Relaxed point defects in GeNi3Si5 (P-3m1)

Each is one defect in a periodic cell, named by the atoms that it adds and removes. Nearby atoms may have rearranged, and its site needn't be the most stable one. Unless it was free, the lattice is the bulk crystal's, which may come from another functional.

P in place of one Ni atom (Ge14Ni41PSi70), relaxed in r2SCAN:
126
Lattice="-7.6539 -6.6285 0 -1.9135 9.9427 0 0 19.8855 -19.0328" pbc="T T T"
Ge -5.738 14.373 -18.325
Ge -7.653 17.67 -18.326
Ge -1.9 20.988 -18.323
Ge -3.809 17.703 -18.214
Ge -5.735 20.992 -18.193
Ge -3.854 24.307 -18.221
Ge -1.9 27.599 -18.218
Ni -3.786 22.085 -17.251
Ni -1.905 25.372 -17.256
Ni -3.858 15.482 -17.248
Ni -5.762 18.759 -17.246
Ni -1.878 18.804 -17.243
Ni -7.656 22.128 -17.249
P -7.648 15.461 -16.862
Si -1.91 16.569 -16.518
Si -7.661 19.889 -16.509
Si -3.821 19.872 -16.508
Si -5.725 23.205 -16.511
Si -7.643 13.151 -16.399
Si -5.651 16.628 -16.403
Si -1.998 23.245 -16.403
Si -5.733 12.147 -14.96
Si -3.821 15.462 -14.958
Si -5.733 18.791 -14.959
Si -1.918 18.783 -14.955
Si -3.832 22.096 -14.961
Si -1.908 25.418 -14.962
Si -7.651 15.468 -14.595
Ni -5.73 9.939 -14.154
Ni -3.831 13.252 -14.155
Ni -1.91 16.57 -14.157
Ni -3.822 19.896 -14.152
Ni -7.649 13.213 -14.06
Ni -5.697 16.595 -14.063
Ni -1.95 23.224 -14.065
Si -7.648 11.016 -13.373
Si -3.822 11.046 -13.399
Si -5.71 14.348 -13.353
Si -1.937 14.374 -13.371
Si -7.649 17.703 -13.352
Si -3.798 17.692 -13.372
Si -1.933 20.976 -13.352
Si -7.67 6.643 -11.777
Si -5.738 9.944 -11.827
Si -7.653 13.24 -11.773
Si -3.825 13.255 -11.827
Si -5.72 16.581 -11.775
Si -1.913 16.573 -11.829
Si -3.825 19.888 -11.826
Ni -3.824 11.045 -11.068
Ni -5.737 7.738 -11.036
Ni -7.651 11.022 -11.042
Ni -5.731 14.357 -11.036
Ni -1.938 14.373 -11.037
Ni -3.804 17.691 -11.038
Ni -1.917 20.993 -11.036
Si -7.661 8.826 -10.286
Si -3.819 8.84 -10.293
Si -5.738 12.142 -10.298
Si -1.919 12.156 -10.295
Si -7.649 15.466 -10.292
Si -3.832 15.48 -10.28
Si -1.898 18.781 -10.287
Si -7.654 4.424 -8.722
Si -5.745 7.735 -8.721
Si -1.907 7.742 -8.721
Si -7.655 11.042 -8.726
Si -3.826 11.042 -8.738
Si -5.736 14.359 -8.72
Si -1.928 14.366 -8.72
Ni -7.643 2.217 -7.973
Ni -5.734 5.523 -7.972
Ni -7.666 8.835 -7.973
Ni -3.829 8.835 -7.974
Ni -5.737 12.14 -7.985
Ni -1.919 12.152 -7.979
Ni -3.833 15.48 -7.96
Si -5.729 3.312 -7.213
Si -7.654 6.625 -7.218
Si -3.83 6.632 -7.186
Si -5.748 9.934 -7.214
Si -1.912 9.939 -7.22
Si -3.833 13.259 -7.219
Si -1.915 16.579 -7.209
Si -7.648 2.224 -5.652
Si -7.674 8.84 -5.65
Si -5.738 12.139 -5.657
Si -1.919 12.154 -5.651
Si -5.737 5.524 -5.642
Si -1.922 5.534 -5.635
Si -3.837 8.834 -5.644
Ni -7.661 0.026 -4.906
Ni -5.719 3.307 -4.909
Ni -7.654 6.63 -4.918
Ni -3.833 6.632 -4.863
Ni -5.764 9.928 -4.91
Ni -1.916 9.938 -4.922
Ni -3.837 13.258 -4.919
Si -7.659 -2.201 -4.136
Si -5.743 1.105 -4.082
Si -7.647 4.413 -4.133
Si -3.823 4.416 -4.066
Si -5.752 7.729 -4.063
Si -1.917 7.741 -4.064
Si -3.84 11.039 -4.135
Si -7.666 0.029 -2.573
Si -3.852 -0.019 -2.575
Si -5.72 3.306 -2.574
Si -1.919 3.306 -2.581
Si -7.668 6.629 -2.58
Si -1.914 9.947 -2.584
Si -3.834 6.63 -2.527
Ni -7.668 -2.178 -1.899
Ni -1.942 1.079 -1.897
Ni -7.63 4.405 -1.896
Ni -5.745 1.103 -1.802
Ni -3.817 4.414 -1.778
Ni -5.758 7.719 -1.776
Ni -1.924 7.746 -1.776
Ge -7.658 -4.42 -0.958
Ge -5.765 -1.106 -0.878
Ge -7.645 2.224 -0.878
Ge -3.819 2.186 -0.879
Ge -5.749 5.504 -0.876
Ge -1.899 5.526 -0.875
Ge -3.843 8.846 -0.874

P in place of one Ge atom (Ge13Ni42PSi70), relaxed in r2SCAN:
126
Lattice="-7.6539 -6.6285 0 -1.9135 9.9427 0 0 19.8855 -19.0328" pbc="T T T"
Ge -5.722 14.384 -18.186
Ge -7.652 17.686 -18.188
Ge -3.82 17.665 -18.184
Ge -5.74 20.995 -18.189
Ge -1.91 20.998 -18.187
Ge -3.842 24.321 -18.186
Ge -1.908 27.627 -18.187
Ni -7.658 15.481 -17.242
Ni -3.821 15.474 -17.216
Ni -5.737 18.79 -17.24
Ni -1.897 18.794 -17.241
Ni -7.65 22.101 -17.243
Ni -3.823 22.09 -17.246
Ni -1.904 25.417 -17.24
Si -7.638 13.27 -16.501
Si -5.737 16.575 -16.493
Si -1.906 16.577 -16.492
Si -7.648 19.89 -16.491
Si -3.819 19.877 -16.501
Si -5.733 23.201 -16.493
Si -1.921 23.208 -16.501
Si -5.736 12.157 -14.97
Si -7.655 15.475 -14.972
Si -3.824 15.471 -14.958
Si -5.739 18.785 -14.968
Si -1.906 18.786 -14.972
Si -3.826 22.095 -14.974
Si -1.91 25.416 -14.968
Ni -7.648 13.263 -14.151
Ni -3.823 19.884 -14.151
Ni -1.916 23.203 -14.15
Ni -5.737 9.947 -14.142
Ni -3.822 13.255 -14.144
Ni -5.741 16.574 -14.144
Ni -1.908 16.576 -14.144
Si -3.822 11.045 -13.396
Si -7.649 11.051 -13.397
Si -5.735 14.363 -13.398
Si -1.911 14.364 -13.397
Si -7.654 17.678 -13.399
Si -3.824 17.675 -13.398
Si -1.911 20.991 -13.402
Si -7.655 6.629 -11.834
Si -5.74 9.945 -11.83
Si -7.653 13.259 -11.834
Si -3.825 13.256 -11.831
Si -5.741 16.572 -11.83
Si -1.912 16.574 -11.831
Si -3.826 19.885 -11.835
Ni -5.742 7.733 -11.061
Ni -7.653 11.05 -11.058
Ni -3.825 11.045 -11.058
Ni -5.739 14.36 -11.06
Ni -1.912 14.362 -11.059
Ni -3.827 17.675 -11.059
Ni -1.914 20.989 -11.063
Si -7.654 8.838 -10.3
Si -3.828 8.835 -10.299
Si -5.739 12.15 -10.299
Si -1.913 12.151 -10.299
Si -7.654 15.464 -10.304
Si -3.827 15.465 -10.3
Si -1.914 18.78 -10.3
Si -7.657 4.419 -8.734
Si -5.742 7.735 -8.733
Si -1.915 7.734 -8.731
Si -7.656 11.049 -8.731
Si -3.827 11.048 -8.73
Si -5.74 14.361 -8.732
Si -1.914 14.364 -8.731
Ni -7.657 2.209 -7.97
Ni -5.742 5.522 -7.978
Ni -7.655 8.839 -7.97
Ni -3.828 8.838 -7.97
Ni -5.741 12.149 -7.97
Ni -1.916 12.152 -7.969
Ni -3.828 15.465 -7.97
Si -5.742 3.311 -7.203
Si -7.655 6.626 -7.203
Si -3.829 6.626 -7.203
Si -5.741 9.94 -7.195
Si -1.916 9.942 -7.196
Si -3.829 13.254 -7.197
Si -1.915 16.569 -7.199
Si -7.659 2.209 -5.634
Si -5.743 5.523 -5.643
Si -1.915 5.522 -5.635
Si -7.657 8.84 -5.634
Si -3.829 8.841 -5.633
Si -5.742 12.148 -5.632
Si -1.919 12.151 -5.632
Ni -7.657 -0.003 -4.883
Ni -5.744 3.312 -4.888
Ni -7.656 6.627 -4.889
Ni -3.829 6.626 -4.889
Ni -5.743 9.939 -4.876
Ni -1.916 9.941 -4.877
Ni -3.831 13.254 -4.878
Si -7.66 -2.212 -4.063
Si -5.743 1.096 -4.062
Si -7.659 4.414 -4.071
Si -3.828 4.414 -4.071
Si -5.743 7.73 -4.068
Si -1.913 7.731 -4.063
Si -3.829 11.043 -4.051
Si -5.743 3.296 -2.555
Si -7.674 6.631 -2.555
Si -3.819 6.636 -2.556
Si -7.659 -0.003 -2.531
Si -3.826 -0.023 -2.522
Si -1.939 3.317 -2.524
Si -1.904 9.954 -2.524
Ni -7.671 -2.217 -1.789
Ni -5.737 1.089 -1.787
Ni -1.917 1.098 -1.775
Ni -7.61 4.438 -1.791
Ni -3.878 4.444 -1.792
Ni -5.747 7.67 -1.788
Ni -1.915 7.739 -1.788
P -5.743 5.513 -1.01
Ge -7.643 -4.43 -0.832
Ge -5.738 -1.126 -0.835
Ge -7.648 2.213 -0.835
Ge -3.831 2.216 -0.834
Ge -1.929 5.519 -0.834
Ge -3.84 8.821 -0.832

P in place of one Si atom (Ge14Ni42PSi69), relaxed in r2SCAN:
126
Lattice="-7.6539 -6.6285 0 -1.9135 9.9427 0 0 19.8855 -19.0328" pbc="T T T"
Ge -5.709 14.386 -18.225
Ge -7.646 17.657 -18.185
Ge -3.805 17.7 -18.186
Ge -5.763 21.006 -18.186
Ge -1.939 21.012 -18.223
Ge -3.825 24.312 -18.193
Ge -1.912 27.592 -18.225
Ni -5.736 18.787 -17.252
Ni -7.649 15.445 -17.226
Ni -3.809 15.491 -17.243
Ni -1.886 18.8 -17.224
Ni -7.675 22.114 -17.227
Ni -3.846 22.104 -17.244
Ni -1.9 25.393 -17.243
P -7.649 13.257 -16.473
Si -5.734 16.57 -16.495
Si -1.893 16.577 -16.492
Si -7.653 19.888 -16.495
Si -3.821 19.891 -16.494
Si -5.748 23.213 -16.493
Si -1.914 23.186 -16.493
Si -3.82 15.473 -14.97
Si -5.739 18.785 -14.975
Si -3.829 22.102 -14.97
Si -1.912 25.408 -14.969
Si -5.715 12.141 -14.944
Si -7.649 15.498 -14.944
Si -1.937 18.773 -14.943
Ni -7.651 13.259 -14.164
Ni -5.738 9.934 -14.145
Ni -3.819 13.262 -14.143
Ni -5.729 16.58 -14.145
Ni -1.911 16.568 -14.142
Ni -3.834 19.892 -14.144
Ni -1.916 23.205 -14.142
Si -7.65 11.045 -13.401
Si -3.826 11.048 -13.392
Si -5.736 14.365 -13.402
Si -1.911 14.362 -13.392
Si -7.65 17.675 -13.393
Si -3.824 17.678 -13.392
Si -1.914 20.991 -13.402
Si -7.654 6.631 -11.828
Si -5.739 9.943 -11.83
Si -7.653 13.259 -11.844
Si -3.825 13.259 -11.828
Si -5.738 16.574 -11.83
Si -1.912 16.572 -11.828
Si -3.828 19.888 -11.83
Ni -5.739 7.732 -11.058
Ni -3.827 11.048 -11.057
Ni -7.652 11.052 -11.064
Ni -5.743 14.361 -11.066
Ni -1.913 14.362 -11.054
Ni -3.825 17.677 -11.057
Ni -1.91 20.988 -11.065
Si -7.653 8.839 -10.301
Si -3.826 8.837 -10.298
Si -5.74 12.153 -10.3
Si -1.911 12.15 -10.301
Si -7.654 15.465 -10.301
Si -3.828 15.465 -10.301
Si -1.911 18.78 -10.3
Si -7.654 4.419 -8.735
Si -5.741 7.734 -8.731
Si -1.913 7.735 -8.73
Si -3.828 11.048 -8.73
Si -7.654 11.05 -8.734
Si -5.743 14.362 -8.735
Si -1.914 14.363 -8.729
Ni -7.654 2.21 -7.971
Ni -5.742 5.524 -7.973
Ni -7.654 8.839 -7.975
Ni -3.828 8.837 -7.971
Ni -5.741 12.152 -7.973
Ni -1.914 12.151 -7.974
Ni -3.83 15.466 -7.974
Si -5.74 3.313 -7.2
Si -7.655 6.628 -7.202
Si -3.829 6.626 -7.2
Si -5.742 9.942 -7.201
Si -1.914 9.94 -7.201
Si -3.828 13.255 -7.202
Si -1.914 16.569 -7.202
Si -7.655 2.209 -5.634
Si -5.744 5.523 -5.636
Si -1.917 5.524 -5.636
Si -7.656 8.838 -5.637
Si -3.831 8.837 -5.634
Si -5.743 12.152 -5.636
Si -1.916 12.152 -5.636
Ni -7.656 -0.003 -4.888
Ni -5.741 3.312 -4.885
Ni -7.657 6.628 -4.888
Ni -3.832 6.624 -4.886
Ni -5.744 9.941 -4.886
Ni -1.916 9.94 -4.886
Ni -3.829 13.256 -4.887
Si -7.656 -2.213 -4.063
Si -5.743 1.1 -4.063
Si -7.655 4.416 -4.069
Si -3.828 4.414 -4.061
Si -5.744 7.729 -4.064
Si -1.916 7.727 -4.069
Si -3.83 11.044 -4.068
Si -7.656 -0.004 -2.541
Si -3.834 -0.004 -2.54
Si -5.745 3.313 -2.541
Si -1.919 3.312 -2.541
Si -7.659 6.629 -2.541
Si -3.831 6.625 -2.541
Si -1.919 9.94 -2.542
Ni -7.659 -2.215 -1.788
Ni -5.744 1.1 -1.787
Ni -1.921 1.101 -1.798
Ni -7.655 4.414 -1.799
Ni -3.831 4.413 -1.783
Ni -5.745 7.726 -1.788
Ni -1.918 7.723 -1.799
Ge -7.655 -4.43 -0.847
Ge -5.742 -1.112 -0.838
Ge -7.662 2.205 -0.846
Ge -3.836 2.203 -0.842
Ge -5.739 5.523 -0.844
Ge -1.912 5.51 -0.842
Ge -3.826 8.833 -0.847
